Relaxed structures from a DFT study of a Si vacancy near the interface of pseudomorphic Si0.75Ge0.25 on Si(001)

They can include metastable forms and reference structures, such as a clean host or a free molecule. Learned potentials proposed many of the starting structures, and made any amorphous part.

A periodic cell (Ge30Si209, charge -2), relaxed in r2SCAN:
239
Lattice="12.174 0 0 0 12.174 0 0 0 32.9198" pbc="T T T"
Si 7.932 0.6 0.707
Si 11.579 1.859 0.711
Si 3.052 3.036 0.725
Si 6.695 4.29 0.705
Ge 10.36 5.481 0.733
Si 1.845 6.691 0.726
Si 5.484 7.928 0.721
Ge 9.138 9.138 0.733
Ge 0.644 10.315 0.71
Si 4.285 11.567 0.73
Ge 0.035 0.035 2.113
Si 3.682 1.221 2.098
Ge 7.331 2.449 2.103
Si 10.994 3.641 2.128
Si 2.43 4.858 2.08
Si 6.128 6.114 2.075
Si 9.777 7.316 2.145
Si 1.256 8.49 2.133
Si 4.88 9.743 2.108
Si 8.5 10.983 2.115
Si 1.891 0.621 3.494
Si 5.492 1.804 3.485
Si 9.187 3.039 3.498
Si 0.632 4.285 3.488
Ge 4.274 5.503 3.463
Si 7.936 6.716 3.462
Si 11.612 7.902 3.508
Si 3.068 9.147 3.498
Si 6.696 10.356 3.487
Ge 10.338 11.569 3.532
Si 7.329 8.523 4.823
Si 6.114 0.009 4.865
Si 9.75 1.255 4.918
Ge 1.252 2.449 4.901
Ge 4.903 3.635 4.905
Ge 8.565 4.887 4.883
Si 0.046 6.087 4.895
Si 3.648 7.327 4.871
Si 11.019 9.714 4.876
Si 2.501 10.992 4.861
Si 7.915 0.649 6.246
Ge 5.514 7.891 6.241
Ge 9.173 9.085 6.24
Si 4.293 11.641 6.247
Si 11.572 1.837 6.291
Si 3.073 3.067 6.328
Si 6.739 4.266 6.296
Si 10.419 5.474 6.284
Si 1.871 6.689 6.272
Ge 0.676 10.366 6.28
Si 7.337 2.446 7.649
Ge 4.908 9.797 7.628
Ge 8.571 10.989 7.64
Si 0.041 0.047 7.672
Si 3.713 1.262 7.683
Si 11.002 3.656 7.666
Si 2.495 4.895 7.686
Si 6.124 6.065 7.67
Si 9.761 7.253 7.662
Si 1.288 8.497 7.656
Si 1.874 0.65 9.026
Si 9.163 3.035 9.01
Si 0.661 4.274 9.032
Si 7.946 6.656 9.026
Ge 11.608 7.916 9.039
Si 6.735 10.367 9.016
Si 10.414 11.586 9.044
Si 5.531 1.92 9.065
Si 4.332 5.462 9.076
Ge 3.102 9.112 9.103
Ge 6.143 0.038 10.393
Si 9.765 1.221 10.39
Si 1.316 2.479 10.407
Si 8.522 4.823 10.385
Si 0.097 6.08 10.425
Ge 7.317 8.527 10.401
Si 10.979 9.769 10.428
Si 2.409 10.992 10.399
Si 5.015 3.733 10.526
Ge 3.838 7.261 10.581
Ge 10.354 5.535 11.732
Si 7.972 0.628 11.804
Ge 11.625 1.821 11.768
Si 3.123 3.111 11.803
Si 1.886 6.676 11.839
Si 9.159 9.145 11.773
Si 0.626 10.341 11.783
Ge 4.238 11.598 11.781
Si 6.82 4.469 11.973
Si 5.741 7.785 12.053
Si 7.364 2.48 13.107
Si 9.385 7.232 13.111
Si 1.159 8.492 13.142
Si 3.638 1.264 13.165
Ge 10.998 3.693 13.192
Si 2.635 4.933 13.227
Ge 4.861 9.709 13.173
Si 8.504 10.945 13.151
Si 0.01 12.134 13.169
Si 7.011 6.43 13.844
Ge 11.362 7.874 14.443
Si 1.832 0.579 14.515
Ge 5.506 1.869 14.528
Si 0.73 4.293 14.514
Si 2.977 9.081 14.547
Si 10.331 11.538 14.505
Si 9.105 3.084 14.552
Si 4.566 5.597 14.555
Si 6.69 10.35 14.568
Si 8.299 4.98 15.679
Si 7.181 8.331 15.675
Ge 9.704 1.208 15.893
Ge 1.215 2.422 15.908
Si 4.855 3.709 15.927
Ge 12.117 6.066 15.897
Si 3.624 7.275 15.914
Si 10.873 9.72 15.884
Si 2.4 10.926 15.887
Si 6.067 12.167 15.908
Si 10.164 5.458 17.144
Si 8.991 9.038 17.133
Si 5.451 7.936 17.235
Si 0.549 10.332 17.235
Si 7.86 0.586 17.29
Si 11.53 1.823 17.291
Si 3.056 3.05 17.284
Si 6.699 4.253 17.253
Si 1.797 6.7 17.274
Si 4.227 11.552 17.253
Si 3.631 1.206 18.625
Si 7.276 2.431 18.632
Si 10.867 3.677 18.574
Si 2.398 4.869 18.63
Si 6.056 6.091 18.594
Si 9.678 7.285 18.56
Si 1.18 8.525 18.62
Si 4.839 9.733 18.624
Si 8.464 10.881 18.567
Si 12.137 12.153 18.62
Si 0.542 4.264 19.949
Si 11.508 7.898 19.945
Si 10.292 11.523 19.947
Si 1.795 0.596 19.978
Si 5.454 1.816 19.991
Si 9.098 3.03 19.988
Si 4.238 5.48 19.975
Si 7.877 6.691 19.966
Si 3.009 9.132 19.982
Si 6.663 10.337 19.984
Si 9.708 1.188 21.326
Si 1.171 2.436 21.32
Si 4.84 3.651 21.341
Si 8.491 4.868 21.338
Si 12.135 6.086 21.327
Si 3.625 7.303 21.341
Si 7.277 8.511 21.344
Si 10.92 9.72 21.329
Si 2.408 10.952 21.351
Si 6.067 12.165 21.35
Si 7.893 0.599 22.71
Si 11.535 1.808 22.694
Si 3.005 3.042 22.691
Si 6.67 4.256 22.706
Si 10.319 5.473 22.702
Si 1.793 6.692 22.695
Si 5.452 7.907 22.708
Si 9.103 9.122 22.708
Si 0.575 10.337 22.699
Si 4.239 11.56 22.71
Si 3.628 1.22 24.063
Si 7.288 2.431 24.07
Si 10.934 3.642 24.061
Si 2.409 4.867 24.062
Si 6.067 6.083 24.072
Si 9.721 7.298 24.072
Si 1.195 8.517 24.067
Si 4.852 9.735 24.074
Si 8.506 10.95 24.076
Si 12.153 12.166 24.068
Si 1.808 0.605 25.431
Si 5.459 1.824 25.429
Si 9.115 3.039 25.435
Si 0.588 4.255 25.429
Si 4.24 5.473 25.43
Si 7.897 6.69 25.437
Si 11.548 7.908 25.437
Si 3.025 9.127 25.432
Si 6.68 10.343 25.439
Si 10.333 11.562 25.44
Si 6.074 0 26.799
Si 9.73 1.217 26.805
Si 1.208 2.434 26.799
Si 4.859 3.65 26.797
Si 8.511 4.865 26.802
Si 12.162 6.082 26.8
Si 3.641 7.302 26.795
Si 7.298 8.519 26.802
Si 10.949 9.737 26.803
Si 2.426 10.957 26.797
Si 7.902 0.608 28.166
Si 11.561 1.828 28.169
Si 3.039 3.042 28.164
Si 6.685 4.256 28.166
Si 10.339 5.473 28.167
Si 1.82 6.694 28.163
Si 5.471 7.908 28.159
Si 9.125 9.131 28.168
Si 0.606 10.348 28.164
Si 4.253 11.565 28.166
Si 0.007 0.002 29.53
Si 3.654 1.221 29.534
Si 7.3 2.433 29.535
Si 10.958 3.654 29.54
Si 2.438 4.872 29.528
Si 6.081 6.085 29.529
Si 9.736 7.302 29.529
Si 1.223 8.524 29.529
Si 4.874 9.736 29.523
Si 8.523 10.961 29.533
Si 1.832 0.61 30.9
Si 5.479 1.827 30.909
Si 9.129 3.041 30.9
Si 0.62 4.267 30.899
Si 4.26 5.48 30.903
Si 7.907 6.697 30.89
Si 11.569 7.91 30.885
Si 3.058 9.126 30.894
Si 6.697 10.349 30.894
Si 10.356 11.575 30.893
Si 10.966 9.74 32.234
Si 9.755 1.222 32.272
Si 1.231 2.441 32.266
Si 4.869 3.657 32.274
Si 8.508 4.871 32.251
Si 0.032 6.103 32.258
Si 3.662 7.307 32.276
Si 7.289 8.518 32.255
Si 2.485 10.963 32.252
Si 6.101 12.172 32.271

A periodic cell (Ge30Si209, charge -2), relaxed in r2SCAN:
239
Lattice="12.174 0 0 0 12.174 0 0 0 32.9198" pbc="T T T"
Si 7.9 0.592 0.704
Si 11.548 1.843 0.712
Si 3.022 3.025 0.73
Si 6.666 4.279 0.706
Ge 10.327 5.463 0.734
Si 1.812 6.674 0.726
Si 5.456 7.918 0.72
Ge 9.108 9.127 0.729
Ge 0.614 10.3 0.709
Si 4.253 11.559 0.732
Ge 12.164 0.012 2.113
Si 3.635 1.206 2.106
Ge 7.287 2.433 2.105
Si 10.942 3.616 2.133
Si 2.381 4.839 2.088
Si 6.082 6.098 2.075
Si 9.727 7.297 2.139
Si 1.205 8.466 2.13
Si 4.836 9.728 2.106
Si 8.451 10.968 2.107
Si 1.836 0.6 3.498
Si 5.446 1.786 3.489
Si 9.134 3.01 3.513
Si 0.573 4.261 3.493
Ge 4.224 5.484 3.465
Si 7.886 6.697 3.461
Si 11.552 7.879 3.505
Si 3.016 9.12 3.486
Si 6.648 10.339 3.484
Ge 10.281 11.55 3.525
Si 7.263 8.5 4.82
Si 2.436 10.954 4.848
Si 9.682 1.214 4.934
Ge 1.168 2.419 4.91
Ge 4.836 3.612 4.909
Ge 8.498 4.864 4.884
Si 12.14 6.062 4.896
Si 3.583 7.305 4.871
Si 10.934 9.688 4.864
Si 6.061 12.16 4.867
Ge 5.45 7.864 6.241
Ge 9.094 9.054 6.249
Ge 0.586 10.347 6.247
Si 4.233 11.593 6.224
Si 7.853 0.598 6.276
Si 11.484 1.813 6.319
Si 2.993 3.036 6.319
Si 6.674 4.237 6.298
Si 10.336 5.452 6.299
Si 1.79 6.667 6.258
Si 3.623 1.2 7.64
Si 7.274 2.416 7.649
Si 1.169 8.483 7.616
Ge 4.849 9.768 7.634
Si 12.132 0 7.673
Si 10.891 3.639 7.698
Si 2.392 4.864 7.666
Si 6.039 6.031 7.67
Si 9.658 7.224 7.682
Ge 8.475 10.92 7.692
Si 1.796 0.613 9.01
Si 5.447 1.828 8.992
Si 0.561 4.257 9.037
Si 4.224 5.422 9.039
Ge 11.51 7.897 9.033
Ge 2.972 9.129 9.024
Si 9.046 3.039 9.078
Si 7.839 6.612 9.063
Si 6.647 10.265 9.105
Si 10.336 11.544 9.063
Ge 6.091 0.006 10.397
Si 9.705 1.198 10.392
Si 1.23 2.44 10.378
Si 4.869 3.608 10.407
Si 12.124 6.061 10.427
Ge 3.619 7.268 10.444
Si 2.344 10.972 10.397
Si 8.324 4.814 10.495
Ge 7.164 8.379 10.548
Si 10.89 9.724 10.458
Si 7.934 0.612 11.805
Ge 11.571 1.799 11.76
Si 3.027 3.074 11.754
Ge 10.231 5.495 11.771
Si 1.764 6.641 11.797
Si 9.061 9.1 11.83
Si 0.569 10.317 11.791
Ge 4.194 11.58 11.781
Si 6.479 4.349 11.968
Si 5.34 7.64 12.062
Si 3.632 1.269 13.147
Si 7.335 2.469 13.101
Si 2.746 4.971 13.127
Si 1.194 8.494 13.142
Ge 11.039 3.696 13.193
Si 9.501 7.26 13.216
Ge 4.833 9.694 13.178
Si 8.502 10.952 13.169
Si 0.007 12.136 13.169
Si 5.153 5.789 13.868
Si 1.844 0.594 14.506
Ge 5.516 1.853 14.531
Si 9.127 3.104 14.522
Si 0.834 4.333 14.452
Ge 11.463 7.909 14.499
Si 10.346 11.555 14.515
Si 7.59 6.601 14.559
Si 2.996 9.099 14.578
Si 6.701 10.334 14.557
Si 5.011 3.899 15.681
Si 3.858 7.215 15.695
Ge 9.746 1.246 15.889
Ge 1.296 2.476 15.875
Si 8.544 4.918 15.906
Ge 0.094 6.082 15.895
Si 7.326 8.51 15.915
Si 10.954 9.77 15.913
Si 2.438 10.961 15.889
Si 6.102 12.157 15.908
Si 3.213 3.167 17.142
Si 6.73 4.272 17.249
Si 2.016 6.723 17.166
Si 5.477 7.955 17.245
Si 7.905 0.609 17.284
Si 11.609 1.862 17.269
Si 10.388 5.478 17.255
Si 9.145 9.144 17.267
Si 0.626 10.37 17.256
Si 4.27 11.577 17.255
Si 3.712 1.297 18.55
Si 0.03 0.027 18.619
Si 7.324 2.455 18.627
Si 10.986 3.67 18.633
Si 2.504 4.901 18.577
Si 6.118 6.116 18.596
Si 9.783 7.313 18.612
Si 1.297 8.519 18.563
Si 4.887 9.762 18.63
Si 8.543 10.966 18.637
Si 1.881 0.662 19.938
Si 11.63 7.921 19.943
Si 5.504 1.843 19.983
Si 9.156 3.054 19.986
Si 0.666 4.287 19.951
Si 4.303 5.502 19.974
Si 7.942 6.712 19.969
Si 3.067 9.156 19.983
Si 6.714 10.364 19.992
Si 10.377 11.586 19.984
Si 1.251 2.46 21.327
Si 4.894 3.672 21.342
Si 8.544 4.886 21.34
Si 0.04 6.102 21.326
Si 3.678 7.322 21.34
Si 7.331 8.531 21.343
Si 10.999 9.745 21.322
Si 2.464 10.998 21.323
Si 6.108 0.018 21.35
Si 9.763 1.232 21.352
Si 7.935 0.622 22.713
Si 11.596 1.845 22.699
Si 3.067 3.061 22.705
Si 6.72 4.273 22.708
Si 10.379 5.492 22.692
Si 1.853 6.712 22.704
Si 5.502 7.924 22.707
Si 9.165 9.141 22.694
Si 0.637 10.375 22.692
Si 4.28 11.582 22.708
Si 0.017 0.016 24.067
Si 3.667 1.231 24.072
Si 7.322 2.446 24.075
Si 10.977 3.667 24.065
Si 2.45 4.883 24.071
Si 6.104 6.096 24.072
Si 9.762 7.313 24.063
Si 1.237 8.542 24.061
Si 4.886 9.75 24.069
Si 8.544 10.963 24.067
Si 1.839 0.62 25.436
Si 5.492 1.834 25.436
Si 9.148 3.053 25.434
Si 0.623 4.273 25.436
Si 4.275 5.486 25.436
Si 7.933 6.703 25.431
Si 11.583 7.927 25.429
Si 3.058 9.141 25.433
Si 6.712 10.354 25.432
Si 10.364 11.577 25.434
Si 6.094 0.003 26.799
Si 9.747 1.225 26.803
Si 1.224 2.444 26.802
Si 4.876 3.656 26.801
Si 8.529 4.873 26.8
Si 0.007 6.097 26.8
Si 3.658 7.311 26.797
Si 7.315 8.525 26.797
Si 10.965 9.747 26.799
Si 2.442 10.964 26.799
Si 7.915 0.612 28.165
Si 11.571 1.833 28.169
Si 3.05 3.048 28.167
Si 6.699 4.261 28.166
Si 10.352 5.48 28.164
Si 1.832 6.702 28.165
Si 5.485 7.913 28.159
Si 9.136 9.136 28.165
Si 0.616 10.352 28.164
Si 4.265 11.569 28.167
Si 0.002 0.002 29.53
Si 3.649 1.22 29.535
Si 7.296 2.432 29.534
Si 10.954 3.655 29.538
Si 2.433 4.873 29.531
Si 6.077 6.084 29.529
Si 9.732 7.302 29.526
Si 1.218 8.524 29.531
Si 4.87 9.734 29.524
Si 8.519 10.96 29.532
Si 1.823 0.606 30.901
Si 5.469 1.825 30.908
Si 9.12 3.038 30.898
Si 0.61 4.261 30.899
Si 4.251 5.477 30.905
Si 7.899 6.694 30.889
Si 11.559 7.905 30.886
Si 3.049 9.123 30.896
Si 6.687 10.348 30.894
Si 10.347 11.571 30.892
Si 8.483 4.861 32.249
Si 10.942 9.73 32.233
Si 9.73 1.213 32.271
Si 1.206 2.431 32.269
Si 4.843 3.648 32.277
Si 0.004 6.089 32.259
Si 3.636 7.298 32.279
Si 7.264 8.51 32.252
Si 2.46 10.954 32.253
Si 6.073 12.166 32.27

A periodic cell (Ge30Si209, charge -2), relaxed in r2SCAN:
239
Lattice="12.174 0 0 0 12.174 0 0 0 32.9198" pbc="T T T"
Si 7.908 0.615 0.703
Si 11.558 1.868 0.707
Si 3.034 3.048 0.726
Si 6.676 4.303 0.705
Ge 10.338 5.49 0.73
Si 1.826 6.703 0.73
Si 5.464 7.945 0.727
Ge 9.112 9.154 0.732
Ge 0.62 10.325 0.71
Si 4.26 11.583 0.735
Ge 0.001 0.044 2.111
Si 3.647 1.236 2.108
Ge 7.304 2.461 2.103
Si 10.963 3.648 2.124
Si 2.405 4.867 2.083
Si 6.1 6.127 2.076
Si 9.742 7.327 2.136
Si 1.228 8.503 2.134
Si 4.851 9.763 2.115
Si 8.463 11.001 2.112
Si 1.844 0.638 3.501
Si 5.461 1.824 3.487
Si 9.154 3.056 3.501
Si 0.597 4.293 3.48
Ge 4.243 5.522 3.466
Si 7.903 6.734 3.463
Si 11.569 7.919 3.494
Si 3.033 9.173 3.503
Si 6.662 10.385 3.496
Ge 10.291 11.601 3.527
Si 7.287 8.544 4.82
Si 10.963 9.739 4.849
Si 6.082 0.043 4.882
Si 9.7 1.279 4.934
Ge 1.18 2.459 4.912
Ge 4.863 3.652 4.907
Ge 8.52 4.902 4.883
Si 12.169 6.098 4.871
Si 3.609 7.351 4.87
Si 2.463 11.02 4.874
Si 1.809 6.709 6.239
Ge 5.475 7.915 6.244
Ge 9.129 9.115 6.23
Si 7.869 0.699 6.282
Si 11.495 1.874 6.334
Si 3.016 3.071 6.307
Si 6.694 4.288 6.304
Si 10.377 5.49 6.274
Ge 0.602 10.403 6.252
Si 4.26 11.68 6.263
Si 2.411 4.898 7.628
Si 9.718 7.274 7.632
Si 1.2 8.526 7.6
Ge 4.88 9.83 7.633
Ge 8.528 11.015 7.641
Si 12.155 0.062 7.68
Si 3.677 1.305 7.704
Si 7.28 2.499 7.705
Si 10.888 3.7 7.722
Si 6.069 6.084 7.672
Si 1.83 0.651 9.015
Si 0.602 4.283 9.014
Si 4.231 5.436 9.007
Si 7.921 6.677 9.001
Ge 11.549 7.938 9.02
Ge 3.001 9.159 9.014
Si 6.705 10.417 9.039
Si 5.466 2.013 9.128
Si 9.03 3.17 9.141
Si 10.348 11.631 9.067
Ge 6.108 0.1 10.411
Si 9.679 1.285 10.407
Si 1.241 2.465 10.377
Si 0.034 6.091 10.397
Ge 3.68 7.278 10.399
Ge 7.296 8.533 10.373
Si 10.935 9.79 10.427
Si 2.385 10.995 10.387
Si 4.952 3.856 10.603
Si 8.279 4.974 10.581
Si 3.057 3.034 11.748
Ge 10.306 5.553 11.714
Si 7.88 0.819 11.849
Ge 11.571 1.821 11.759
Si 1.841 6.64 11.789
Si 5.623 7.529 11.758
Si 9.114 9.199 11.788
Si 0.612 10.336 11.772
Ge 4.262 11.476 11.78
Si 6.4 5.151 12.421
Si 3.641 1.191 13.136
Si 1.262 8.497 13.109
Ge 4.961 9.495 13.12
Si 8.496 11.056 13.135
Si 7.21 2.765 13.151
Ge 10.921 3.688 13.176
Si 2.463 4.818 13.166
Si 9.689 7.351 13.155
Si 0.009 12.136 13.155
Si 4.465 5.348 14.298
Si 7.817 6.491 14.293
Si 1.848 0.539 14.499
Ge 5.497 1.798 14.525
Si 9.071 3.06 14.546
Si 0.639 4.238 14.504
Ge 11.572 7.93 14.489
Si 3.074 9.024 14.514
Si 6.747 10.277 14.513
Si 10.35 11.541 14.502
Si 3.749 7.146 15.765
Si 7.331 8.36 15.756
Ge 9.725 1.201 15.891
Ge 1.237 2.39 15.894
Si 4.853 3.652 15.888
Si 8.537 4.896 15.881
Ge 0.03 6.051 15.911
Si 10.953 9.744 15.896
Si 2.462 10.881 15.855
Si 6.092 12.085 15.88
Si 6.706 4.239 17.226
Si 1.931 6.648 17.222
Si 5.508 7.853 17.177
Si 9.113 9.047 17.192
Si 0.628 10.318 17.237
Si 4.264 11.51 17.241
Si 7.883 0.545 17.266
Si 11.568 1.795 17.291
Si 3.082 3.02 17.282
Si 10.341 5.44 17.28
Si 3.667 1.171 18.613
Si 7.302 2.406 18.599
Si 10.963 3.623 18.639
Si 2.452 4.838 18.633
Si 6.101 6.057 18.597
Si 9.755 7.278 18.617
Si 1.261 8.477 18.581
Si 4.886 9.671 18.576
Si 8.518 10.879 18.588
Si 0.018 12.132 18.622
Si 1.841 0.576 19.983
Si 5.489 1.793 19.977
Si 9.127 3.004 19.978
Si 0.62 4.237 19.99
Si 4.282 5.453 19.981
Si 7.92 6.668 19.972
Si 11.597 7.882 19.957
Si 3.065 9.096 19.964
Si 6.697 10.298 19.963
Si 10.349 11.511 19.958
Si 9.743 1.172 21.328
Si 1.23 2.407 21.344
Si 4.88 3.623 21.342
Si 8.525 4.84 21.337
Si 0.009 6.065 21.344
Si 3.662 7.277 21.342
Si 7.31 8.488 21.343
Si 10.976 9.703 21.332
Si 2.453 10.922 21.338
Si 6.099 12.135 21.33
Si 7.921 0.574 22.7
Si 11.568 1.797 22.697
Si 3.052 3.023 22.708
Si 6.703 4.236 22.708
Si 10.351 5.455 22.702
Si 1.834 6.677 22.708
Si 5.484 7.89 22.71
Si 9.142 9.103 22.699
Si 0.62 10.324 22.701
Si 4.273 11.541 22.703
Si 3.661 1.196 24.069
Si 7.313 2.407 24.066
Si 10.961 3.628 24.064
Si 2.44 4.85 24.071
Si 6.091 6.064 24.073
Si 9.743 7.281 24.07
Si 1.223 8.503 24.073
Si 4.878 9.719 24.072
Si 8.533 10.93 24.069
Si 0.008 12.153 24.067
Si 1.831 0.597 25.433
Si 5.484 1.809 25.433
Si 9.134 3.025 25.433
Si 0.61 4.247 25.433
Si 4.263 5.464 25.437
Si 7.917 6.679 25.437
Si 11.567 7.898 25.436
Si 3.048 9.12 25.436
Si 6.703 10.331 25.436
Si 10.355 11.551 25.436
Si 9.744 1.206 26.803
Si 1.221 2.426 26.8
Si 4.873 3.638 26.798
Si 8.523 4.852 26.8
Si 0 6.074 26.802
Si 3.654 7.294 26.798
Si 7.309 8.508 26.802
Si 10.96 9.727 26.803
Si 2.438 10.948 26.8
Si 6.09 12.16 26.8
Si 7.912 0.603 28.166
Si 11.569 1.825 28.169
Si 3.046 3.041 28.166
Si 6.693 4.253 28.167
Si 10.345 5.469 28.166
Si 1.827 6.694 28.164
Si 5.478 7.906 28.162
Si 9.131 9.127 28.168
Si 0.612 10.345 28.165
Si 4.261 11.562 28.167
Si 0.005 -0.001 29.53
Si 3.652 1.219 29.534
Si 7.3 2.429 29.534
Si 10.957 3.652 29.54
Si 2.438 4.872 29.53
Si 6.079 6.082 29.53
Si 9.733 7.298 29.528
Si 1.22 8.523 29.532
Si 4.871 9.734 29.525
Si 8.52 10.957 29.535
Si 1.826 0.615 30.9
Si 5.472 1.833 30.907
Si 9.123 3.045 30.898
Si 0.615 4.272 30.899
Si 4.254 5.487 30.906
Si 7.9 6.703 30.892
Si 11.56 7.914 30.886
Si 3.05 9.132 30.897
Si 6.686 10.356 30.896
Si 10.349 11.578 30.892
Si 8.493 4.874 32.249
Si 10.948 9.743 32.234
Si 6.08 0.006 32.272
Si 9.739 1.225 32.27
Si 1.218 2.446 32.266
Si 4.856 3.661 32.274
Si 0.018 6.107 32.26
Si 3.648 7.314 32.28
Si 7.27 8.525 32.255
Si 2.467 10.969 32.255

A periodic cell (Ge30Si209, charge -1, net moment 1 μB), relaxed in r2SCAN:
239
Lattice="12.174 0 0 0 12.174 0 0 0 32.9198" pbc="T T T"
Si 7.918 0.597 0.696
Si 11.566 1.852 0.696
Si 3.041 3.028 0.716
Si 6.683 4.284 0.698
Ge 10.346 5.474 0.721
Si 1.831 6.681 0.714
Si 5.471 7.922 0.713
Ge 9.123 9.134 0.719
Ge 0.631 10.307 0.694
Si 4.272 11.561 0.72
Ge 0.017 0.024 2.091
Si 3.663 1.211 2.087
Ge 7.314 2.441 2.093
Si 10.973 3.631 2.111
Si 2.412 4.846 2.067
Si 6.109 6.106 2.066
Si 9.754 7.31 2.127
Si 1.233 8.477 2.112
Si 4.86 9.735 2.096
Si 8.48 10.977 2.098
Ge 4.252 5.492 3.449
Si 7.917 6.707 3.448
Si 1.867 0.604 3.473
Si 5.472 1.794 3.47
Si 9.171 3.026 3.486
Si 0.61 4.269 3.466
Si 11.586 7.895 3.483
Si 3.041 9.131 3.473
Si 6.677 10.348 3.469
Ge 10.318 11.565 3.506
Si 7.306 8.515 4.804
Si 10.99 9.71 4.846
Si 2.466 10.968 4.833
Si 6.093 12.172 4.847
Si 9.731 1.239 4.904
Ge 1.212 2.426 4.877
Ge 4.871 3.621 4.888
Ge 8.54 4.874 4.863
Si 0.013 6.075 4.857
Si 3.618 7.317 4.851
Si 7.897 0.63 6.228
Si 1.825 6.683 6.233
Ge 5.488 7.882 6.214
Ge 9.152 9.08 6.214
Si 4.261 11.61 6.204
Si 11.544 1.817 6.288
Si 3.028 3.043 6.295
Si 6.712 4.247 6.269
Si 10.399 5.457 6.255
Ge 0.634 10.363 6.255
Si 3.659 1.216 7.627
Si 7.31 2.427 7.621
Si 2.421 4.876 7.629
Si 6.089 6.048 7.63
Si 9.752 7.245 7.619
Si 1.237 8.49 7.617
Ge 4.888 9.787 7.605
Ge 8.546 10.971 7.63
Si 0.007 0.025 7.678
Si 10.964 3.645 7.652
Si 1.85 0.628 9.022
Si 5.482 1.842 8.979
Si 9.124 3.032 8.999
Si 0.613 4.267 9.025
Si 4.257 5.434 8.981
Si 7.933 6.651 8.959
Ge 11.575 7.907 9.027
Ge 3.049 9.117 9.038
Si 6.712 10.349 9.01
Si 10.374 11.57 9.055
Si 8.448 4.836 10.349
Ge 6.121 0.022 10.385
Si 9.727 1.225 10.385
Si 1.28 2.467 10.391
Si 4.912 3.648 10.364
Si 0.036 6.073 10.43
Ge 7.284 8.477 10.368
Si 10.941 9.743 10.439
Si 2.396 10.967 10.394
Ge 3.757 7.245 10.459
Ge 10.273 5.527 11.74
Si 7.922 0.706 11.804
Ge 11.598 1.815 11.756
Si 3.108 3.064 11.769
Si 6.586 4.54 11.757
Si 1.868 6.655 11.81
Si 9.088 9.154 11.782
Si 0.608 10.326 11.78
Ge 4.257 11.499 11.787
Si 5.7 7.506 11.891
Si 3.653 1.216 13.141
Si 7.291 2.63 13.063
Si 1.185 8.482 13.133
Ge 4.921 9.521 13.127
Si 8.487 10.997 13.143
Ge 11.015 3.708 13.181
Si 2.699 4.927 13.188
Si 9.433 7.275 13.163
Si 0.01 12.135 13.161
Si 1.845 0.574 14.504
Ge 5.51 1.875 14.51
Si 9.092 3.13 14.511
Si 0.776 4.307 14.5
Si 7.43 6.627 14.485
Ge 11.413 7.901 14.477
Si 3.014 9.065 14.536
Si 6.69 10.342 14.539
Si 10.329 11.563 14.5
Si 4.653 5.593 14.566
Ge 9.699 1.25 15.873
Ge 1.244 2.43 15.895
Si 4.894 3.702 15.936
Si 8.426 4.935 15.864
Ge 0.007 6.076 15.904
Si 3.687 7.282 15.914
Si 7.261 8.511 15.903
Si 10.914 9.762 15.897
Si 2.437 10.926 15.873
Si 6.078 12.166 15.89
Si 10.285 5.478 17.243
Si 0.597 10.351 17.239
Si 7.874 0.596 17.281
Si 11.547 1.843 17.275
Si 3.075 3.067 17.29
Si 6.705 4.251 17.313
Si 1.856 6.705 17.286
Si 5.458 7.959 17.307
Si 9.106 9.117 17.258
Si 4.247 11.569 17.251
Si 12.164 0.002 18.615
Si 3.655 1.22 18.629
Si 10.922 3.664 18.622
Si 2.43 4.876 18.649
Si 6.079 6.103 18.639
Si 9.733 7.305 18.625
Si 1.218 8.538 18.623
Si 8.503 10.946 18.629
Si 7.3 2.421 18.658
Si 4.852 9.772 18.658
Si 1.817 0.616 19.982
Si 5.47 1.823 20.009
Si 9.125 3.035 20.009
Si 0.585 4.27 19.986
Si 4.257 5.489 20.006
Si 7.908 6.703 19.998
Si 11.564 7.917 19.984
Si 3.027 9.151 20.006
Si 6.687 10.358 20.01
Si 10.339 11.562 19.982
Si 1.203 2.44 21.346
Si 6.083 0.005 21.374
Si 9.738 1.209 21.361
Si 4.862 3.657 21.362
Si 8.515 4.872 21.358
Si 12.166 6.094 21.355
Si 3.642 7.317 21.361
Si 7.298 8.526 21.363
Si 10.949 9.741 21.35
Si 2.42 10.973 21.364
Si 7.912 0.611 22.728
Si 11.562 1.825 22.72
Si 3.03 3.049 22.714
Si 6.69 4.263 22.722
Si 10.342 5.482 22.718
Si 1.818 6.701 22.72
Si 5.471 7.918 22.723
Si 9.127 9.134 22.72
Si 0.596 10.354 22.721
Si 4.251 11.571 22.725
Si 12.167 0.003 24.088
Si 3.643 1.225 24.082
Si 7.302 2.438 24.085
Si 10.952 3.655 24.08
Si 2.426 4.873 24.081
Si 6.08 6.09 24.082
Si 9.734 7.307 24.082
Si 1.209 8.527 24.082
Si 4.862 9.744 24.084
Si 8.519 10.958 24.088
Si 1.821 0.613 25.447
Si 5.473 1.829 25.442
Si 9.128 3.045 25.446
Si 0.603 4.264 25.444
Si 4.255 5.479 25.442
Si 7.909 6.697 25.444
Si 11.559 7.915 25.446
Si 3.037 9.134 25.444
Si 6.69 10.349 25.446
Si 10.343 11.569 25.451
Si 6.081 0.002 26.806
Si 9.735 1.221 26.813
Si 1.214 2.439 26.809
Si 4.866 3.653 26.805
Si 8.517 4.869 26.808
Si 12.169 6.089 26.809
Si 3.647 7.306 26.802
Si 7.302 8.522 26.806
Si 10.954 9.741 26.81
Si 2.432 10.96 26.807
Si 7.906 0.61 28.169
Si 11.564 1.83 28.173
Si 3.043 3.046 28.169
Si 6.69 4.258 28.169
Si 10.342 5.476 28.17
Si 1.825 6.698 28.167
Si 5.475 7.91 28.163
Si 9.127 9.132 28.17
Si 0.609 10.349 28.168
Si 4.257 11.567 28.171
Si 0.004 0.002 29.53
Si 3.652 1.221 29.535
Si 7.297 2.433 29.535
Si 10.954 3.654 29.54
Si 2.436 4.873 29.529
Si 6.078 6.084 29.529
Si 9.732 7.301 29.528
Si 1.22 8.524 29.53
Si 4.871 9.735 29.523
Si 8.519 10.96 29.533
Si 1.828 0.608 30.896
Si 5.475 1.826 30.905
Si 9.124 3.04 30.896
Si 0.616 4.264 30.894
Si 4.256 5.478 30.901
Si 7.902 6.696 30.887
Si 11.563 7.907 30.881
Si 3.054 9.124 30.891
Si 6.691 10.348 30.891
Si 10.35 11.572 30.888
Si 8.497 4.866 32.245
Si 0.02 6.096 32.249
Si 7.276 8.514 32.248
Si 10.954 9.735 32.225
Si 2.474 10.959 32.244
Si 9.743 1.218 32.263
Si 1.222 2.437 32.258
Si 4.86 3.652 32.269
Si 3.651 7.302 32.271
Si 6.089 12.169 32.264
